Relaxed point defects in SrSc2O4 (Cmcm)

Each is one defect in a periodic cell, named by the atoms that it adds and removes. Nearby atoms may have rearranged, and its site needn't be the most stable one. Unless it was free, the lattice is the bulk crystal's, which may come from another functional.

One interstitial H atom (HO40Sc20Sr10), relaxed in r2SCAN with the lattice free:
71
Lattice="-7.9329 -5.2132 0 15.8779 -0.0183 0 0 0 10.6436" pbc="T T T"
Sc 11.137 -1.462 0.562
Sc -1.583 -1.409 0.731
Sc 1.594 -1.379 0.707
Sc 4.763 -1.417 0.734
Sc 7.939 -1.416 0.709
O 3.176 -2.761 1.095
O 6.352 -2.767 1.108
O 9.546 -2.752 1.082
O -3.19 -2.747 1.083
O -0.007 -2.746 1.092
Sr -1.579 -4.071 2.645
Sr 4.742 -4.057 2.645
Sr 7.94 -4.066 2.645
Sr -4.758 -4.038 2.645
Sr 1.559 -3.874 2.645
H 9.975 -1.067 2.645
O 10.917 -0.766 2.645
O 1.583 -0.699 2.645
O 4.773 -0.681 2.645
O 8.068 -0.681 2.645
O 14.238 -0.684 2.645
O 3.176 -2.761 4.195
O 6.352 -2.767 4.182
O 9.546 -2.752 4.209
O -3.19 -2.747 4.207
O -0.007 -2.746 4.198
Sc -1.583 -1.409 4.559
Sc 1.594 -1.379 4.584
Sc 4.763 -1.417 4.557
Sc 7.939 -1.416 4.582
Sc 11.137 -1.462 4.728
O 7.943 -5.227 5.304
O 3.171 -0.004 5.312
O 6.356 -0.007 5.292
O 12.679 -0.025 5.301
O 9.534 -0.025 5.351
Sc -3.153 -3.842 6.061
Sc 0.004 -3.814 6.06
Sc 3.169 -3.811 6.063
Sc 6.346 -3.823 6.053
Sc 9.511 -3.845 6.066
O -1.59 -2.466 6.416
O 1.587 -2.462 6.42
O 4.767 -2.471 6.414
O 7.936 -2.478 6.416
O 11.119 -2.494 6.46
O -3.163 -4.558 7.967
O 3.186 -4.55 7.967
O -6.354 -4.55 7.967
O -0.01 -4.539 7.967
O 6.355 -4.549 7.967
Sr -0.007 -1.181 7.967
Sr 3.175 -1.18 7.967
Sr 6.35 -1.198 7.967
Sr 9.511 -1.165 7.967
Sr 12.715 -1.187 7.967
O -1.59 -2.466 9.517
O 1.587 -2.462 9.514
O 4.767 -2.471 9.52
O 7.936 -2.478 9.518
O 11.119 -2.494 9.474
Sc -3.153 -3.842 9.873
Sc 0.004 -3.814 9.874
Sc 3.169 -3.811 9.871
Sc 6.346 -3.823 9.881
Sc 9.511 -3.845 9.868
O 7.943 -5.227 10.63
O 3.171 -0.004 10.622
O 6.356 -0.007 10.641
O 9.534 -0.025 10.583
O 12.679 -0.025 10.633
